Relaxed surfaces of GaTeI (Pnnm)

Miller indices refer to the conventional cell with roughly a = 6.2 Å, b = 16.8 Å, c = 4.1 Å. A slab's termination, or an adsorbate's site, needn't be the most stable one. Unless it was free, the lattice is the bulk crystal's, which may come from another functional.

A (010) slab (4 Ga, 4 I and 4 Te atoms), relaxed in r2SCAN+D4:
12
Lattice="4.1422 0 0 0 6.1437 0 0 0 28.53" pbc="T T F"
I 0 1.625 7.043
Te 2.071 4.689 8.772
Ga 0 0.19 9.127
Ga 2.071 3.253 10.981
Te 0 1.614 11.351
I 2.071 4.746 13.027
I 2.071 1.398 15.503
Te 0 4.53 17.179
Ga 2.071 2.891 17.549
Ga 0 5.953 19.403
Te 2.071 1.454 19.758
I 0 4.519 21.487
